Relaxed point defects in CdSnO3 (Pnma)

Each is one defect in a periodic cell, named by the atoms that it adds and removes. Nearby atoms may have rearranged, and its site needn't be the most stable one. Unless it was free, the lattice is the bulk crystal's, which may come from another functional.

One O vacancy (Cd16O47Sn16), relaxed in r2SCAN:
79
Lattice="0 0 10.9518 -5.6 7.9043 5.4759 0 -15.8087 -10.9518" pbc="T T T"
O -0.288 -13.801 -8.85
O -1.111 -12.309 -6.551
O -2.507 -9.873 -6.104
Cd -0.254 -9.883 -5.422
O -4.468 -8.387 -4.421
O -1.681 -11.375 -3.816
O -1.71 -8.355 -3.787
O -0.265 -5.92 -3.375
O -0.292 -13.824 -3.317
Cd -3.058 -9.912 -2.831
Sn -5.526 -7.867 -2.704
Cd -2.533 -5.976 -2.655
O -3.917 -4.506 -1.672
O -1.1 -12.316 -1.054
O -1.178 -7.361 -1.14
O -1.107 -4.424 -1.063
O -2.523 -9.879 -0.646
O -2.526 -1.976 -0.61
Sn -2.845 -7.901 -0.032
Cd -5.391 -5.877 -0.009
Sn -2.803 -3.949 -0.006
Sn -2.787 0.004 0.016
Cd -0.273 -9.886 0.07
Cd -0.263 -1.965 0.081
O -3.125 -5.923 0.603
O -4.52 -8.386 1.069
O -4.507 -3.489 1.054
O -4.477 -0.494 1.071
O -1.707 -8.354 1.634
O -1.679 -11.343 1.657
O -1.702 -3.478 1.675
O -1.648 -0.451 1.697
O -0.292 -5.922 2.114
Cd -3.062 -9.863 2.66
Sn -0.006 -7.899 2.726
Sn -0.002 -3.954 2.738
Sn -5.597 -3.935 2.75
Cd -3.032 -1.955 2.681
Sn -5.591 0.007 2.723
Cd -2.55 -5.919 2.788
Cd -2.528 1.966 2.808
O -5.313 -1.961 3.361
O -3.904 -7.416 3.796
O -3.905 -4.423 3.81
O -3.916 0.487 3.81
O -3.904 3.473 3.795
O -1.101 -7.429 4.405
O -1.109 -4.427 4.415
O -1.095 0.51 4.438
O -2.509 -1.965 4.867
Cd -5.333 -5.923 5.402
Cd -5.345 1.971 5.403
Sn -2.792 -7.898 5.464
Sn -2.795 -3.949 5.485
Cd -0.265 -1.985 5.538
Sn -2.803 0.011 5.483
Sn -2.806 3.962 5.465
O -3.079 -5.926 6.113
O -3.082 1.99 6.092
O -4.523 -0.444 6.512
O -4.489 4.438 6.543
O -4.471 -3.446 6.551
O -1.685 -3.464 7.154
O -1.716 -0.452 7.172
Sn -5.596 -3.942 8.205
Cd -3.052 -1.965 8.152
Sn -0.009 -0.002 8.229
Cd -2.548 1.97 8.279
O -5.305 -1.972 8.822
O -5.301 5.922 8.838
O -3.911 0.472 9.286
O -3.908 3.464 9.281
O -1.101 0.472 9.905
Cd -5.33 1.98 10.872
Sn -2.8 3.952 10.954
O -3.076 1.978 11.575
O -4.482 4.442 12.021
Sn -5.595 3.955 13.689
O -5.319 5.929 14.318
